Relaxed structures: Cmcm CaAg(010) on Pm-3m HfRu(111)

2 cells of CaAg(010) on 2 of HfRu(111), with [001] along [10-1]; the film is strained by −0.9% and −3.0% in the plane and +2.1% along its normal. The learned potential PET-MAD placed the film on the substrate, for up to three pairs of terminations. DFT then relaxed up to 6 Å on each side of the interface, with the rest of the substrate held and the rest of the film rigid, and the same atoms of each slab alone.

The interface (12 Ag, 12 Ca, 14 Hf and 14 Ru atoms), relaxed in r2SCAN+rVV10:
52
Lattice="4.553 0 0 0 7.886 0 0 0 43.2" pbc="T T F"
Hf 0.002 2.626 7.522
Hf 2.279 6.569 7.522
Ru 2.28 1.313 8.445
Ru 0.003 5.256 8.445
Hf 2.278 3.941 9.207
Hf 0.001 7.884 9.207
Ru 0.001 2.628 10.19
Ru 2.277 6.571 10.19
Hf 2.277 1.313 11.121
Hf 0.001 5.256 11.121
Ru 0 0 12.069
Ru 2.277 3.942 12.069
Hf 0 2.629 13.012
Hf 2.277 6.572 13.012
Ru 2.277 1.314 13.941
Ru 0 5.257 13.941
Hf 2.28 3.942 14.889
Hf 4.55 7.884 14.888
Ru 0.009 2.624 15.777
Ru 2.268 6.567 15.776
Hf 2.277 1.313 16.752
Hf 0.001 5.256 16.752
Ru 4.511 0.001 17.599
Ru 2.321 3.944 17.598
Hf 0.045 2.611 18.623
Hf 2.234 6.554 18.625
Ru 2.198 1.341 19.327
Ru 0.084 5.283 19.326
Ca 3.849 0.048 21.01
Ca 3.013 3.989 21.03
Ag 1.078 2.088 21.796
Ag 1.227 6.035 21.786
Ag 3.408 2.095 23.523
Ag 3.45 6.047 23.517
Ca 1.192 0.14 24.31
Ca 1.112 4.087 24.31
Ca 3.429 2.126 26.752
Ca 3.429 6.069 26.752
Ag 1.153 0.156 27.549
Ag 1.153 4.099 27.549
Ag 3.429 0.154 29.245
Ag 3.429 4.097 29.245
Ca 1.151 2.124 30.041
Ca 1.151 6.067 30.041
Ca 3.429 0.152 32.468
Ca 3.429 4.095 32.468
Ag 1.155 2.126 33.254
Ag 1.155 6.069 33.254
Ag 3.433 2.122 34.917
Ag 3.433 6.065 34.917
Ca 1.156 0.149 35.727
Ca 1.156 4.093 35.727

The slab of Pm-3m HfRu(111) alone (14 Hf and 14 Ru atoms), relaxed in r2SCAN+rVV10:
28
Lattice="4.553 0 0 0 7.886 0 0 0 25.6" pbc="T T F"
Hf 0.002 2.626 6.925
Hf 2.279 6.569 6.925
Ru 2.28 1.313 7.848
Ru 0.003 5.256 7.848
Hf 2.278 3.941 8.61
Hf 0.001 7.884 8.61
Ru 0.001 2.628 9.592
Ru 2.277 6.571 9.592
Hf 2.277 1.313 10.523
Hf 0.001 5.256 10.523
Ru 0 0 11.471
Ru 2.277 3.942 11.471
Hf 0 2.629 12.414
Hf 2.277 6.572 12.414
Ru 2.277 1.314 13.344
Ru 0 5.257 13.344
Hf 0 0.001 14.294
Hf 2.277 3.944 14.294
Ru 0 2.626 15.194
Ru 2.277 6.569 15.194
Hf 2.277 1.315 16.16
Hf 0 5.258 16.16
Ru 0 0 17.026
Ru 2.276 3.943 17.026
Hf 0 2.625 17.998
Hf 2.277 6.568 17.998
Ru 2.277 1.32 18.65
Ru 0 5.263 18.65

The strained slab of Cmcm CaAg(010) alone (12 Ag and 12 Ca atoms), relaxed in r2SCAN+rVV10:
24
Lattice="4.553 0 0 0 7.886 0 0 0 28" pbc="T T F"
Ca 3.434 0.137 6.67
Ca 3.434 4.08 6.67
Ag 1.157 2.11 7.479
Ag 1.157 6.053 7.479
Ag 3.434 2.112 9.143
Ag 3.434 6.055 9.143
Ca 1.156 0.139 9.928
Ca 1.156 4.082 9.928
Ca 3.434 2.11 12.355
Ca 3.434 6.053 12.355
Ag 1.157 0.14 13.153
Ag 1.157 4.083 13.153
Ag 3.433 0.137 14.848
Ag 3.433 4.08 14.848
Ca 1.156 2.108 15.645
Ca 1.156 6.051 15.645
Ca 3.434 0.136 18.072
Ca 3.434 4.079 18.072
Ag 1.159 2.11 18.858
Ag 1.159 6.053 18.858
Ag 3.437 2.106 20.521
Ag 3.437 6.049 20.521
Ca 1.161 0.133 21.33
Ca 1.161 4.076 21.33

The interface (12 Ag, 12 Ca, 14 Hf and 14 Ru atoms), relaxed in r2SCAN+rVV10:
52
Lattice="4.553 0 0 0 7.886 0 0 0 43.2" pbc="T T F"
Ru 2.279 1.306 7.439
Ru 0.002 5.249 7.439
Hf 2.278 3.938 8.09
Hf 0.002 7.881 8.09
Ru 0.002 2.627 9.082
Ru 2.278 6.57 9.082
Hf 2.278 1.312 9.936
Hf 0.002 5.255 9.936
Ru 0.001 -0.001 10.904
Ru 2.278 3.942 10.904
Hf 0.001 2.627 11.802
Hf 2.277 6.57 11.802
Ru 2.277 1.314 12.769
Ru 0 5.257 12.769
Hf 0 0 13.698
Hf 2.277 3.943 13.698
Ru 0 2.63 14.624
Ru 2.276 6.569 14.626
Hf 2.277 1.305 15.55
Hf 0 5.265 15.566
Ru 2.277 3.945 16.486
Ru 0 7.884 16.497
Hf 0.001 2.617 17.451
Hf 2.276 6.578 17.474
Ru 2.276 1.308 18.286
Ru 0 5.275 18.327
Hf 2.278 3.906 19.108
Hf 4.551 0.058 19.219
Ca 2.274 6.248 21.125
Ag 4.551 4.127 21.18
Ca 2.273 1.823 21.415
Ag 4.55 0.028 22.213
Ag 2.277 4.101 23.342
Ag 2.275 7.872 23.856
Ca 4.552 2.173 24.429
Ca 4.552 5.836 24.433
Ca 2.276 0.071 26.881
Ca 2.276 4.014 26.881
Ag 4.552 2.044 27.679
Ag 4.552 5.987 27.679
Ag 2.275 2.041 29.374
Ag 2.275 5.984 29.374
Ca 4.551 0.069 30.171
Ca 4.551 4.012 30.171
Ca 2.276 2.039 32.598
Ca 2.276 5.982 32.598
Ag 0.001 0.071 33.384
Ag 0.001 4.014 33.384
Ag 2.279 0.067 35.047
Ag 2.279 4.01 35.047
Ca 0.003 2.037 35.856
Ca 0.003 5.98 35.856

The slab of Pm-3m HfRu(111) alone (14 Hf and 14 Ru atoms), relaxed in r2SCAN+rVV10:
28
Lattice="4.553 0 0 0 7.886 0 0 0 25.6" pbc="T T F"
Ru 2.279 1.306 6.931
Ru 0.002 5.249 6.931
Hf 2.278 3.938 7.582
Hf 0.002 7.881 7.582
Ru 0.002 2.627 8.574
Ru 2.278 6.57 8.574
Hf 2.278 1.312 9.428
Hf 0.002 5.255 9.428
Ru 0.001 -0.001 10.396
Ru 2.278 3.942 10.396
Hf 0.001 2.627 11.294
Hf 2.277 6.57 11.294
Ru 2.277 1.314 12.26
Ru 0 5.257 12.26
Hf 0 0 13.19
Hf 2.277 3.943 13.19
Ru 0 2.627 14.109
Ru 2.277 6.57 14.109
Hf 2.277 1.31 15.057
Hf 0 5.253 15.057
Ru 2.277 3.938 15.999
Ru 0 7.881 15.999
Hf 0 2.621 16.973
Hf 2.277 6.564 16.973
Ru 2.277 1.304 17.739
Ru 0 5.247 17.739
Hf 2.277 3.938 18.652
Hf 0 7.881 18.652
